Relaxed structures: CuZn(110) on TaN(001) (rock salt structure)

The metal film is strained to fit the substrate, and the learned potential PET-MAD placed it. DFT then relaxed the substrate's upper half and the film's two nearest planes, with the rest of the film rigid.

The substrate's slab alone (24 N and 24 Ta atoms), relaxed in r2SCAN+rVV10:
48
Lattice="3.1021 6.2042 0 -6.2042 6.2042 0 0 0 26.8359" pbc="T T F"
N -1.56 1.561 5.5
N -4.662 4.663 5.5
N -1.56 4.663 5.5
N 1.542 4.663 5.5
N -4.662 7.765 5.5
N -1.56 7.765 5.5
Ta -0.009 0.008 5.83
Ta -3.111 3.111 5.83
Ta -0.009 3.111 5.83
Ta -3.111 6.213 5.83
Ta -0.009 6.213 5.83
Ta -3.111 9.315 5.83
N 0 0 7.877
Ta -1.551 1.551 7.877
N -3.102 3.102 7.877
N 0 3.102 7.877
Ta -4.653 4.653 7.877
Ta -1.551 4.653 7.877
Ta 1.551 4.653 7.877
N -3.102 6.204 7.877
N 0 6.204 7.877
Ta -4.653 7.755 7.877
Ta -1.551 7.755 7.877
N -3.102 9.306 7.877
N -1.441 4.519 10.047
N -4.557 4.569 10.043
N 1.387 4.815 10.047
N -4.535 7.631 10.05
N 1.628 7.658 10.04
N -1.709 7.924 10.049
Ta -0.152 6.313 10.145
Ta -3.237 9.43 10.149
Ta 0.122 3.025 10.188
Ta -2.966 6.138 10.178
Ta 0.05 9.214 10.192
Ta -3.051 12.314 10.188
Ta -1.526 1.6 12.127
Ta -1.597 4.616 12.129
Ta 1.597 4.609 12.125
Ta -4.62 4.672 12.121
Ta -4.712 7.72 12.131
Ta -1.504 7.732 12.121
N 0.034 6.169 12.371
N -3.082 9.257 12.398
N 0.01 3.138 12.51
N -3.093 6.234 12.474
N 3.078 6.186 12.504
N -0.02 9.293 12.531

The strained film alone (20 Cu and 20 Zn atoms), relaxed in r2SCAN+rVV10:
40
Lattice="3.1021 6.2042 0 -6.2042 6.2042 0 0 0 26.8359" pbc="T T F"
Zn -0.348 3.85 14.835
Zn 2.137 5.09 14.842
Zn -2.214 7.571 14.838
Zn 0.273 8.814 14.831
Zn -4.692 6.331 14.852
Cu -0.661 1.368 15.043
Cu -2.517 5.087 15.048
Cu -4.383 8.813 15.047
Cu -1.898 10.05 15.048
Cu -0.036 6.332 15.063
Cu -1.547 3.137 17.048
Cu 0.935 4.377 17.049
Cu -3.405 6.862 17.049
Cu -0.922 8.102 17.043
Zn 0.624 1.9 17.11
Zn -3.72 4.385 17.112
Zn -1.238 5.623 17.112
Zn 1.243 6.862 17.102
Zn -3.097 9.348 17.111
Cu -2.788 11.825 17.051
Cu -0.724 1.489 19.199
Zn -0.414 3.971 19.199
Cu -2.585 5.212 19.199
Zn 2.068 5.212 19.199
Zn -4.757 6.453 19.199
Cu -0.104 6.453 19.199
Zn -2.275 7.694 19.199
Cu -4.447 8.934 19.199
Zn 0.207 8.934 19.199
Cu -1.965 10.175 19.199
Zn 0.517 2.11 21.254
Cu -1.655 3.351 21.254
Zn -3.826 4.591 21.254
Cu 0.827 4.591 21.254
Zn -1.344 5.832 21.254
Cu -3.516 7.073 21.254
Zn 1.137 7.073 21.254
Cu -1.034 8.314 21.254
Zn -3.206 9.555 21.254
Cu -2.896 12.037 21.254

The substrate's slab alone (24 N and 24 Ta atoms), relaxed in r2SCAN+rVV10:
48
Lattice="3.1021 6.2042 0 -6.2042 6.2042 0 0 0 26.8359" pbc="T T F"
N -1.56 1.561 5.5
N -4.662 4.663 5.5
N -1.56 4.663 5.5
N 1.542 4.663 5.5
N -4.662 7.765 5.5
N -1.56 7.765 5.5
Ta -0.009 0.008 5.83
Ta -3.111 3.111 5.83
Ta -0.009 3.111 5.83
Ta -3.111 6.213 5.83
Ta -0.009 6.213 5.83
Ta -3.111 9.315 5.83
N 0 0 7.877
Ta -1.551 1.551 7.877
N -3.102 3.102 7.877
N 0 3.102 7.877
Ta -4.653 4.653 7.877
Ta -1.551 4.653 7.877
Ta 1.551 4.653 7.877
N -3.102 6.204 7.877
N 0 6.204 7.877
Ta -4.653 7.755 7.877
Ta -1.551 7.755 7.877
N -3.102 9.306 7.877
N -1.52 1.578 10.06
N -4.622 4.68 10.06
N -1.52 4.68 10.06
N 1.582 4.68 10.06
N -4.622 7.782 10.06
N -1.52 7.782 10.06
Ta -3.076 3.125 10.233
Ta 0.026 3.125 10.233
Ta -6.178 6.227 10.233
Ta -3.076 6.227 10.233
Ta 0.026 6.228 10.233
Ta -3.076 9.329 10.233
Ta -1.569 4.637 12.174
Ta 1.533 4.637 12.174
Ta -4.672 7.739 12.174
Ta -1.569 7.739 12.174
Ta 1.533 7.739 12.174
Ta -1.569 10.841 12.174
N -0.016 3.088 12.543
N -3.118 6.19 12.543
N -0.016 6.19 12.543
N 3.086 6.19 12.543
N -3.118 9.292 12.543
N -0.016 9.292 12.543

The strained film alone (20 Cu and 20 Zn atoms), relaxed in r2SCAN+rVV10:
40
Lattice="3.1021 6.2042 0 -6.2042 6.2042 0 0 0 26.8359" pbc="T T F"
Zn -0.78 3.715 14.442
Zn 1.701 4.956 14.442
Zn -5.123 6.196 14.442
Zn -2.642 7.437 14.442
Zn -0.16 8.678 14.442
Cu -1.091 1.233 14.653
Cu -2.952 4.956 14.653
Cu -0.47 6.197 14.653
Cu -4.813 8.678 14.653
Cu -2.332 9.919 14.653
Zn 0.149 1.856 16.717
Cu -2.023 3.097 16.656
Zn -4.194 4.338 16.717
Cu 0.459 4.338 16.656
Zn -1.713 5.579 16.717
Cu -3.884 6.819 16.656
Zn 0.769 6.819 16.717
Cu -1.402 8.06 16.656
Zn -3.574 9.301 16.717
Cu -3.263 11.783 16.656
Cu -1.092 1.235 18.808
Zn -0.782 3.717 18.808
Cu -2.953 4.958 18.808
Zn 1.7 4.958 18.808
Zn -5.125 6.198 18.808
Cu -0.471 6.198 18.808
Zn -2.643 7.439 18.808
Cu -4.814 8.68 18.808
Zn -0.161 8.68 18.808
Cu -2.333 9.921 18.808
Zn 0.149 1.855 20.863
Cu -2.023 3.096 20.863
Zn -4.194 4.337 20.863
Cu 0.459 4.337 20.863
Zn -1.712 5.578 20.863
Cu -3.884 6.819 20.863
Zn 0.77 6.819 20.863
Cu -1.402 8.06 20.863
Zn -3.573 9.3 20.863
Cu -3.263 11.782 20.863
